Relaxed structures: amorphous Nb75Ti25 oxide

A learned potential made each cell by melting and quenching, and DFT then relaxed it at 0 K.

A cell of the glass, with its volume free (Nb22O71Ti8), relaxed in r2SCAN+rVV10:
101
Lattice="11.2302 0 0 0 11.2302 0 0 0 11.2302" pbc="T T T"
O 4.973 5.575 0.034
Ti 2.776 0.334 0.088
O 7.358 1.337 0.165
O 4.894 0.243 0.269
O 2.688 7.104 0.394
Nb 5.178 2.209 0.467
O 10.105 10.842 0.53
Ti 10.764 1.382 0.654
Nb 9.11 5.848 0.667
O 9.698 7.624 0.823
O 2.647 9.88 0.772
Nb 3.455 5.524 1.14
O 4.13 3.487 1.396
O 5.626 8.828 1.395
O 2.972 1.281 1.702
O 10.022 4.681 1.815
Ti 7.701 1.115 2.024
O 9.372 1.821 2.035
O 0.54 2.49 2.059
O 7.762 5.984 2.099
O 6.068 2.023 2.246
O 7.468 10.603 2.155
O 2.211 4.605 2.442
Nb 2.5 2.78 2.718
O 4.404 6.08 2.713
Ti 10.282 3.322 3.023
Nb 6.21 9.329 3.014
O 5.208 10.981 3.508
O 8.394 3.821 3.66
O 7.721 8.294 3.694
O 4.089 2.527 3.944
Nb 7.947 5.568 3.915
O 11.209 8.433 3.852
O 7.501 1.233 4.094
O 9.35 10.349 4.097
O 2.571 7.131 4.199
O 5.076 8.348 4.217
Nb 5.503 1.411 4.289
O 10.449 1.708 4.407
O 1.767 2.099 4.42
O 10.973 4.328 4.359
Ti 9.428 8.536 4.447
Nb 4.486 6.584 4.549
O 9.463 6.523 4.626
O 6.256 5.818 4.7
Nb 9.013 0.635 5.14
Nb 1.23 7.891 5.111
O 3.733 4.98 5.548
Nb 0.655 1.725 5.826
O 5.967 3.169 5.868
O 5.494 0.605 5.997
O 8.48 4.87 6.135
Nb 10.464 5.099 6.063
O 2.02 9.254 6.08
O 0.521 6.497 6.157
O 9.794 8.738 6.239
O 8.702 2.223 6.265
O 10.569 0.294 6.427
O 4.398 7.293 6.526
O 0.205 3.312 6.552
O 8.058 10.823 6.61
O 1.895 0.68 6.946
Nb 7.514 3.411 6.976
Nb 4.436 4.07 6.999
O 3.428 2.676 7.538
Nb 6.259 10.919 7.506
O 6.438 9.023 7.564
O 4.312 10.257 7.628
Nb 9.898 9.999 7.673
Nb 2.369 10.303 7.731
O 10.334 5.04 7.928
O 6.859 1.676 8.009
O 6.132 4.438 8.047
Nb 4.806 8.112 8.115
O 0.435 9.898 8.087
O 3.661 4.901 8.618
O 2.819 8.29 8.669
O 8.528 3.287 8.789
O 9.223 0.261 8.952
O 5.719 6.784 9
O 0.838 3.199 9.106
O 9.45 8.851 9.105
Ti 10.348 3.872 9.367
O 6.576 11.054 9.427
Nb 2.641 3.472 9.453
Nb 8.033 1.493 9.585
O 2.5 10.64 9.612
Ti 6.099 5.212 9.9
O 4.801 9.022 10.097
O 3.572 2.048 10.362
O 6.008 3.279 10.456
O 9.832 2.283 10.579
O 10.368 5.149 10.571
O 7.725 5.554 10.629
O 0.489 8.723 10.614
Nb 2.283 8.667 10.585
O 2.409 4.476 10.953
Nb 9.614 9.212 10.975
O 7.789 9.37 11.049
Ti 5.939 9.95 11.004
O 1.101 1.05 11.119

A cell of the glass, with its volume free (Nb22O71Ti8), relaxed in r2SCAN+rVV10:
101
Lattice="11.1554 0 0 0 11.1554 0 0 0 11.1554" pbc="T T T"
O 9.591 6.491 0.123
Nb 6.908 8.444 0.089
O 1.765 10.358 0.119
O 7.331 10.393 0.088
Ti 0.418 0.499 0.207
Nb 3.016 3.069 0.188
O 4.497 6.307 0.299
Nb 10.053 8.495 0.58
O 9.458 0.71 0.965
O 9.973 3.388 0.996
O 4.358 10.752 1.001
O 4.696 3.592 1.086
Nb 9.01 4.934 1.107
O 0.556 7.633 1.093
O 3.158 8.413 1.201
O 7.175 4.689 1.342
O 1.805 3.902 1.38
O 8.594 8.61 1.585
O 6.222 7.755 1.674
O 0.534 1.301 1.91
Ti 4.444 7.264 1.883
O 3.05 1.875 2.09
O 11.138 9.808 2.242
Nb 6.084 3.351 2.34
Nb 1.563 8.712 2.295
Nb 9.617 1.928 2.362
Nb 4.071 0.369 2.595
O 5.614 1.505 2.624
O 7.953 2.599 2.649
O 9.56 5.515 2.811
O 3.66 5.901 2.796
O 2.379 10.454 2.968
Nb 1.655 3.114 3.152
O 10.873 3.215 3.363
Ti 0.616 0.14 3.612
O 4.444 8.246 3.607
O 0.975 5.094 3.746
O 1.683 7.651 3.813
O 5.617 4.177 3.856
O 10.001 0.874 3.95
Ti 2.55 5.991 4.181
O 1.593 1.533 4.258
O 2.981 3.88 4.32
O 4.864 10.727 4.393
Nb 10.269 4.827 4.498
O 0.578 10.143 5.029
O 7.403 1.314 5.131
O 9.217 3.421 5.148
Nb 5.226 8.84 5.144
O 4.735 2.15 5.269
O 8.92 6.082 5.28
O 6.481 7.442 5.26
Ti 5.795 0.742 5.622
Nb 4.509 4.045 5.68
O 3.498 5.868 5.777
Nb 9.062 1.677 5.999
O 6.667 9.965 6.083
O 6.133 4.863 6.237
O 0.075 5.134 6.153
Nb 7.459 6.218 6.366
O 9.33 10.901 6.352
O 4.079 8.547 6.552
O 10.91 1.848 6.713
Nb 0.139 9.591 6.74
O 9.76 8.56 6.93
O 1.438 8.227 6.976
Ti 8.206 9.607 7.132
O 4.17 3.415 7.421
O 5.546 0.905 7.476
O 8.33 2.357 7.556
O 7.656 7.588 7.748
Nb 2.996 7.399 7.756
O 2.329 1.621 7.869
O 8.125 5.127 7.911
Ti 0.365 5.233 7.919
O 2.049 5.825 8.108
O 0.52 10.796 8.056
Nb 0.52 1.711 8.379
Nb 4.133 1.678 8.424
O 4.66 6.466 8.432
O 0.281 3.605 8.68
O 10.417 6.467 8.71
O 8.174 10.557 8.658
Ti 7.789 3.435 9.046
O 3.695 10.905 9.188
O 6.114 3.972 9.395
Nb 8.648 6.459 9.352
O 2.835 8.297 9.372
O 10.481 1.194 9.816
Nb 5.006 5.457 9.918
O 3.324 4.403 10.075
O 8.636 8.32 10.131
O 7.81 1.912 10.151
O 4.374 1.99 10.186
O 8.716 4.575 10.155
Nb 8.587 0.233 10.32
O 6.809 6.594 10.283
O 5.284 8.914 10.483
Nb 3.463 9.752 10.528
O 1.642 1.804 10.621
O 10.333 10.086 10.725
